Relaxed structures from a DFT study of the etch step (*Si)SiCl3 + HCl(g) → *SiH + SiCl4(g) (HCl breaking the last Si-Si back bond; once the site has reacted with 2 Cl2) on Si0.5Ge0.5(100)-(2×1), with one Cl on each dimer atom

They can include metastable forms and reference structures, such as a clean host or a free molecule. Learned potentials proposed many of the starting structures, and made any amorphous part.

A slab (Cl13Ge28H17Si28), relaxed in r2SCAN+rVV10 with the first 32 atoms held:
86
Lattice="11.0667 0 0 0 11.0667 0 0 0 30" pbc="T T F"
H 3.6 0.84 6.01
H 9.13 0.84 6.01
H 4.7 1.92 6.01
H 10.25 1.96 6.03
H 0.81 3.58 6.04
H 6.37 3.6 6.01
H 1.93 4.69 6.02
H 7.49 4.72 6.04
H 9.12 6.34 6.04
H 3.59 6.37 6
H 4.72 7.49 6.03
H 10.25 7.49 6.04
H 0.82 9.11 6.04
H 6.35 9.12 6.04
H 1.93 10.23 6.01
H 7.46 10.23 6.01
Ge 2.77 0 6.95
Ge 8.3 0 6.95
Si 0 2.77 6.95
Ge 5.53 2.77 6.95
Ge 2.77 5.53 6.95
Si 8.3 5.53 6.95
Si 0 8.3 6.95
Si 5.53 8.3 6.95
Si 1.38 1.38 8.34
Ge 6.92 1.38 8.34
Si 4.15 4.15 8.34
Ge 9.68 4.15 8.34
Si 1.38 6.92 8.34
Si 6.92 6.92 8.34
Ge 4.15 9.68 8.34
Ge 9.68 9.68 8.34
Si 2.724 2.798 9.662
Si 0.016 5.526 9.724
Ge 5.531 5.549 9.723
Ge 2.761 8.286 9.731
Si 8.269 8.283 9.688
Si 5.565 11.019 9.678
Ge 11.063 0.045 9.768
Ge 8.322 2.765 9.787
Ge 4.097 1.305 10.921
Si 1.369 4.13 11.115
Si 6.925 4.19 11.081
Ge 9.606 6.884 11.07
Si 1.406 9.689 11.054
Ge 6.932 9.665 11.132
Si 9.695 1.418 11.215
Ge 4.217 6.995 11.224
Ge 5.576 2.649 12.245
Ge 0.018 8.308 12.375
Si 2.772 11.036 12.381
Ge 2.741 5.569 12.538
Si 8.144 5.589 12.516
Si 11.062 2.798 12.558
Ge 8.367 11.016 12.607
Si 5.573 8.413 12.679
Ge 4.083 3.88 13.651
Si 1.351 1.246 13.755
Ge 6.793 1.313 13.888
Ge 9.618 4.296 13.864
Ge 1.322 6.955 13.941
Si 9.881 9.67 13.902
Si 4.096 9.802 13.93
Si 6.968 7.054 14.034
Ge 3.108 2.171 15.012
Cl 5.851 4.191 15.053
Ge 8.971 7.886 15.135
Ge 2.255 8.85 15.137
Si 0.584 10.584 15.139
Si 4.909 0.567 15.172
Ge 8.218 2.785 15.186
Si 10.574 6.041 15.174
Cl 9.916 1.543 15.737
Si 5.774 6.724 16.046
Cl 3.827 6.054 16.122
Cl 5.666 8.729 16.494
Cl 2.549 2.929 16.961
Cl 10.987 5.48 17.091
Cl 5.263 0.569 17.19
Cl 8.93 8.624 17.173
Cl 0.653 10.963 17.167
Cl 7.698 3.052 17.262
Cl 2.479 8.508 17.267
Cl 6.763 6.012 17.656
H 4.405 3.164 18.606
Cl 4.984 3.353 19.739

A slab (Cl13Ge28H17Si28), relaxed in r2SCAN+rVV10 with the first 32 atoms held:
86
Lattice="11.0667 0 0 0 11.0667 0 0 0 30" pbc="T T F"
H 3.6 0.84 6.01
H 9.13 0.84 6.01
H 4.7 1.92 6.01
H 10.25 1.96 6.03
H 0.81 3.58 6.04
H 6.37 3.6 6.01
H 1.93 4.69 6.02
H 7.49 4.72 6.04
H 9.12 6.34 6.04
H 3.59 6.37 6
H 4.72 7.49 6.03
H 10.25 7.49 6.04
H 0.82 9.11 6.04
H 6.35 9.12 6.04
H 1.93 10.23 6.01
H 7.46 10.23 6.01
Ge 2.77 0 6.95
Ge 8.3 0 6.95
Si 0 2.77 6.95
Ge 5.53 2.77 6.95
Ge 2.77 5.53 6.95
Si 8.3 5.53 6.95
Si 0 8.3 6.95
Si 5.53 8.3 6.95
Si 1.38 1.38 8.34
Ge 6.92 1.38 8.34
Si 4.15 4.15 8.34
Ge 9.68 4.15 8.34
Si 1.38 6.92 8.34
Si 6.92 6.92 8.34
Ge 4.15 9.68 8.34
Ge 9.68 9.68 8.34
Si 2.734 2.785 9.656
Ge 5.55 5.539 9.725
Si 11.044 5.542 9.683
Ge 2.788 8.271 9.739
Si 8.253 8.278 9.685
Si 5.551 11.041 9.738
Ge 0.012 0.044 9.753
Ge 8.329 2.761 9.791
Ge 4.157 1.429 11.038
Si 1.272 4.086 10.992
Si 1.457 9.725 11.03
Si 6.987 4.231 11.098
Ge 9.609 6.902 11.064
Si 9.698 1.388 11.2
Ge 4.211 6.926 11.238
Ge 6.875 9.57 11.166
Ge 0.014 8.373 12.304
Ge 5.631 2.853 12.427
Ge 2.601 5.479 12.352
Si 2.829 11.05 12.392
Si 0.022 2.757 12.539
Ge 8.344 10.972 12.525
Si 8.225 5.576 12.567
Si 5.597 8.238 12.791
Ge 3.924 4.032 13.739
Si 1.423 1.273 13.776
Ge 6.842 1.27 13.844
Ge 1.302 6.95 13.775
Ge 9.711 4.25 13.9
Si 4.139 9.749 13.912
Si 9.854 9.681 13.852
Si 7.034 6.873 14.23
Ge 2.244 8.812 15.021
Ge 3.205 2.154 15.083
Ge 8.199 2.774 15.149
Ge 9.047 7.883 15.136
Si 0.572 10.594 15.063
Si 4.993 0.49 15.156
Cl 4.054 5.781 15.156
Si 10.68 6.05 15.157
Cl 6.33 3.665 15.981
Si 6.321 6.311 16.534
Cl 5.887 8.333 16.738
Cl 9.129 2.009 16.904
Cl 0.576 0.043 17.04
Cl 0.342 5.472 16.971
Cl 5.471 0.351 17.133
Cl 2.779 2.837 17.072
Cl 2.545 8.286 17.091
Cl 9.091 8.908 17.06
Cl 8.137 5.857 17.444
Cl 5.075 5.63 18.075
H 6.192 3.754 19.105
Cl 6.685 2.755 19.751

A slab (Cl13Ge28H17Si28), relaxed in r2SCAN+rVV10 with the first 32 atoms held:
86
Lattice="11.0667 0 0 0 11.0667 0 0 0 30" pbc="T T F"
H 3.6 0.84 6.01
H 9.13 0.84 6.01
H 4.7 1.92 6.01
H 10.25 1.96 6.03
H 0.81 3.58 6.04
H 6.37 3.6 6.01
H 1.93 4.69 6.02
H 7.49 4.72 6.04
H 9.12 6.34 6.04
H 3.59 6.37 6
H 4.72 7.49 6.03
H 10.25 7.49 6.04
H 0.82 9.11 6.04
H 6.35 9.12 6.04
H 1.93 10.23 6.01
H 7.46 10.23 6.01
Ge 2.77 0 6.95
Ge 8.3 0 6.95
Si 0 2.77 6.95
Ge 5.53 2.77 6.95
Ge 2.77 5.53 6.95
Si 8.3 5.53 6.95
Si 0 8.3 6.95
Si 5.53 8.3 6.95
Si 1.38 1.38 8.34
Ge 6.92 1.38 8.34
Si 4.15 4.15 8.34
Ge 9.68 4.15 8.34
Si 1.38 6.92 8.34
Si 6.92 6.92 8.34
Ge 4.15 9.68 8.34
Ge 9.68 9.68 8.34
Si 2.735 2.784 9.655
Ge 5.551 5.539 9.726
Si 11.041 5.543 9.683
Ge 2.789 8.27 9.738
Si 8.253 8.277 9.686
Si 5.552 11.04 9.738
Ge 0.012 0.044 9.752
Ge 8.328 2.762 9.791
Ge 4.159 1.43 11.036
Si 1.27 4.086 10.987
Si 1.458 9.725 11.028
Si 6.988 4.233 11.102
Ge 9.607 6.901 11.069
Si 9.697 1.388 11.199
Ge 4.213 6.927 11.239
Ge 6.874 9.568 11.167
Ge 2.6 5.477 12.344
Ge 0.017 8.373 12.303
Ge 5.631 2.853 12.428
Si 2.831 11.051 12.388
Si 0.022 2.756 12.536
Ge 8.345 10.969 12.524
Si 8.22 5.578 12.578
Si 5.599 8.238 12.797
Ge 3.923 4.035 13.733
Si 1.424 1.273 13.77
Ge 6.841 1.264 13.843
Ge 1.307 6.949 13.771
Ge 9.716 4.25 13.902
Si 9.857 9.681 13.85
Si 4.139 9.753 13.911
Si 7.03 6.877 14.251
Ge 2.247 8.812 15.019
Ge 3.201 2.162 15.077
Ge 8.188 2.78 15.141
Cl 4.053 5.779 15.139
Ge 9.056 7.883 15.137
Si 0.576 10.595 15.058
Si 4.986 0.497 15.155
Si 10.687 6.051 15.156
Cl 6.341 3.657 15.997
Si 6.34 6.358 16.576
Cl 5.928 8.384 16.757
Cl 9.118 2.014 16.921
Cl 0.585 0.059 17.032
Cl 0.356 5.477 16.968
Cl 5.449 0.369 17.14
Cl 2.776 2.848 17.064
Cl 2.563 8.293 17.087
Cl 9.137 8.905 17.063
Cl 8.16 5.869 17.455
Cl 5.087 5.654 18.058
H 7.415 2.594 18.724
Cl 6.711 2.617 19.798

A slab (Cl13Ge28H17Si28), relaxed in r2SCAN+rVV10 with the first 32 atoms held:
86
Lattice="11.0667 0 0 0 11.0667 0 0 0 30" pbc="T T F"
H 3.6 0.84 6.01
H 9.13 0.84 6.01
H 4.7 1.92 6.01
H 10.25 1.96 6.03
H 0.81 3.58 6.04
H 6.37 3.6 6.01
H 1.93 4.69 6.02
H 7.49 4.72 6.04
H 9.12 6.34 6.04
H 3.59 6.37 6
H 4.72 7.49 6.03
H 10.25 7.49 6.04
H 0.82 9.11 6.04
H 6.35 9.12 6.04
H 1.93 10.23 6.01
H 7.46 10.23 6.01
Ge 2.77 0 6.95
Ge 8.3 0 6.95
Si 0 2.77 6.95
Ge 5.53 2.77 6.95
Ge 2.77 5.53 6.95
Si 8.3 5.53 6.95
Si 0 8.3 6.95
Si 5.53 8.3 6.95
Si 1.38 1.38 8.34
Ge 6.92 1.38 8.34
Si 4.15 4.15 8.34
Ge 9.68 4.15 8.34
Si 1.38 6.92 8.34
Si 6.92 6.92 8.34
Ge 4.15 9.68 8.34
Ge 9.68 9.68 8.34
Si 2.738 2.797 9.674
Si 0.02 5.523 9.721
Ge 5.529 5.544 9.722
Ge 2.759 8.287 9.734
Si 8.265 8.287 9.683
Si 5.551 11.026 9.684
Ge 11.065 0.045 9.761
Ge 8.324 2.762 9.783
Ge 4.115 1.321 10.968
Si 1.379 4.133 11.116
Si 6.921 4.178 11.076
Ge 9.602 6.88 11.054
Si 1.409 9.701 11.056
Ge 6.905 9.655 11.121
Si 9.708 1.42 11.206
Ge 4.21 6.983 11.221
Ge 5.639 2.636 12.315
Ge 0.019 8.297 12.351
Si 2.744 11.063 12.403
Si 8.119 5.598 12.487
Si 11.065 2.813 12.554
Ge 2.757 5.556 12.561
Ge 8.355 11.008 12.56
Si 5.549 8.403 12.676
Ge 4.114 3.865 13.699
Si 1.316 1.27 13.815
Ge 9.618 4.345 13.827
Si 9.82 9.633 13.842
Ge 1.343 6.99 13.937
Si 4.1 9.831 13.915
Ge 6.927 1.312 13.978
Si 6.924 7.016 14.02
Ge 3.137 2.137 15.048
Si 10.589 6.078 15.148
Ge 8.923 7.856 15.11
Ge 2.238 8.923 15.127
Si 0.465 10.566 15.101
Si 4.974 0.555 15.181
Cl 5.864 4.107 15.152
Ge 8.481 2.767 15.303
Cl 10.561 2.363 15.979
Si 5.727 6.628 16.034
Cl 3.748 6.037 16.117
Cl 5.629 8.64 16.468
Cl 2.659 2.826 17.047
Cl 11.034 5.604 17.081
Cl 0.08 10.732 17.101
Cl 5.289 0.478 17.203
Cl 8.785 8.461 17.178
Cl 7.769 2.889 17.33
Cl 2.496 8.685 17.262
Cl 6.669 5.895 17.669
H 4.553 3.034 18.682
Cl 5.138 3.162 19.819

A slab (Cl13Ge28H17Si28), relaxed in r2SCAN+rVV10 with the first 32 atoms held:
86
Lattice="11.0667 0 0 0 11.0667 0 0 0 30" pbc="T T F"
H 3.6 0.84 6.01
H 9.13 0.84 6.01
H 4.7 1.92 6.01
H 10.25 1.96 6.03
H 0.81 3.58 6.04
H 6.37 3.6 6.01
H 1.93 4.69 6.02
H 7.49 4.72 6.04
H 9.12 6.34 6.04
H 3.59 6.37 6
H 4.72 7.49 6.03
H 10.25 7.49 6.04
H 0.82 9.11 6.04
H 6.35 9.12 6.04
H 1.93 10.23 6.01
H 7.46 10.23 6.01
Ge 2.77 0 6.95
Ge 8.3 0 6.95
Si 0 2.77 6.95
Ge 5.53 2.77 6.95
Ge 2.77 5.53 6.95
Si 8.3 5.53 6.95
Si 0 8.3 6.95
Si 5.53 8.3 6.95
Si 1.38 1.38 8.34
Ge 6.92 1.38 8.34
Si 4.15 4.15 8.34
Ge 9.68 4.15 8.34
Si 1.38 6.92 8.34
Si 6.92 6.92 8.34
Ge 4.15 9.68 8.34
Ge 9.68 9.68 8.34
Si 2.729 2.799 9.662
Si 0.025 5.52 9.703
Ge 5.53 5.537 9.708
Ge 2.743 8.292 9.743
Si 8.267 8.293 9.679
Si 5.549 11.059 9.712
Ge 0.001 0.041 9.765
Ge 8.347 2.723 9.79
Ge 4.108 1.392 11.01
Si 6.948 4.172 11.03
Ge 9.643 6.898 11.024
Si 1.338 4.088 11.09
Si 1.387 9.703 11.084
Ge 6.948 9.696 11.123
Ge 4.177 6.94 11.201
Si 9.723 1.379 11.254
Si 2.759 0.005 12.399
Ge 5.603 2.781 12.369
Si 8.233 5.522 12.4
Ge 11.013 8.348 12.397
Ge 2.651 5.524 12.504
Si 0.042 2.75 12.6
Si 5.593 8.347 12.567
Ge 8.392 10.995 12.664
Ge 4.092 4.043 13.776
Ge 9.673 4.28 13.848
Si 7.111 7.025 13.811
Si 4.139 9.76 13.796
Si 1.415 1.251 13.908
Ge 6.831 1.363 13.912
Ge 1.214 6.907 13.887
Si 9.698 9.475 14.041
Cl 5.429 5.8 14.856
Ge 2.326 8.753 14.967
Si 5.026 0.411 15.14
Si 0.542 10.435 15.14
Ge 3.286 2.154 15.191
Ge 8.227 2.868 15.215
Si 10.424 6.122 15.185
Ge 8.625 7.838 15.581
Cl 9.559 1.573 16.325
Cl 7.208 3.887 16.826
Cl 3.032 8.162 16.948
Cl 0.071 5.347 16.965
Cl 5.581 10.948 17.034
Cl 2.801 2.732 17.2
Cl 0.518 10.56 17.2
Cl 6.065 7.419 18.516
H 2.371 6.356 18.57
Cl 8.308 9.79 19.078
Cl 2.563 5.67 19.639
Cl 9.087 6.621 19.574
Si 7.609 7.991 19.697
Cl 6.964 8.143 21.603

A slab (Cl9Ge28H17Si27), relaxed in r2SCAN+rVV10 with the first 32 atoms held:
81
Lattice="11.0667 0 0 0 11.0667 0 0 0 30" pbc="T T F"
H 3.6 0.84 6.01
H 9.13 0.84 6.01
H 4.7 1.92 6.01
H 10.25 1.96 6.03
H 0.81 3.58 6.04
H 6.37 3.6 6.01
H 1.93 4.69 6.02
H 7.49 4.72 6.04
H 9.12 6.34 6.04
H 3.59 6.37 6
H 4.72 7.49 6.03
H 10.25 7.49 6.04
H 0.82 9.11 6.04
H 6.35 9.12 6.04
H 1.93 10.23 6.01
H 7.46 10.23 6.01
Ge 2.77 0 6.95
Ge 8.3 0 6.95
Si 0 2.77 6.95
Ge 5.53 2.77 6.95
Ge 2.77 5.53 6.95
Si 8.3 5.53 6.95
Si 0 8.3 6.95
Si 5.53 8.3 6.95
Si 1.38 1.38 8.34
Ge 6.92 1.38 8.34
Si 4.15 4.15 8.34
Ge 9.68 4.15 8.34
Si 1.38 6.92 8.34
Si 6.92 6.92 8.34
Ge 4.15 9.68 8.34
Ge 9.68 9.68 8.34
Si 5.535 0.016 9.737
Si 2.74 2.791 9.665
Si 0.033 5.514 9.677
Ge 5.537 5.531 9.713
Ge 2.752 8.273 9.742
Si 8.266 8.3 9.675
Ge 0.003 0.035 9.762
Ge 8.329 2.731 9.79
Ge 9.685 6.916 10.979
Ge 4.139 1.455 11.079
Si 1.324 4.08 11.054
Si 6.951 4.181 11.062
Si 1.412 9.704 11.069
Ge 6.913 9.669 11.127
Si 9.708 1.381 11.228
Ge 4.16 6.899 11.209
Si 8.31 5.548 12.342
Ge 11.057 8.335 12.386
Si 2.779 11.057 12.396
Ge 5.58 2.905 12.507
Ge 2.64 5.449 12.492
Si 0.051 2.724 12.566
Si 5.569 8.305 12.58
Ge 8.342 11.026 12.627
Ge 9.699 4.249 13.804
Si 7.034 6.89 13.768
Si 4.147 9.74 13.811
Si 1.375 1.19 13.877
Ge 6.821 1.38 13.935
Ge 1.293 6.913 13.882
Ge 3.92 4.029 13.98
Si 9.779 9.607 13.959
H 6.273 5.956 14.618
Ge 2.344 8.765 15.027
Ge 8.815 7.752 15.099
Si 0.552 10.44 15.145
Si 5.013 0.398 15.151
Ge 3.184 2.034 15.169
Ge 8.227 2.904 15.193
Si 10.56 6.022 15.156
Cl 4.131 5.453 15.632
Cl 9.543 1.756 16.453
Cl 7.107 4.119 16.578
Cl 2.959 8.29 17.045
Cl 11.025 5.468 17.064
Cl 8.17 8.222 17.106
Cl 5.555 10.982 17.06
Cl 2.648 2.529 17.192
Cl 0.386 10.565 17.187
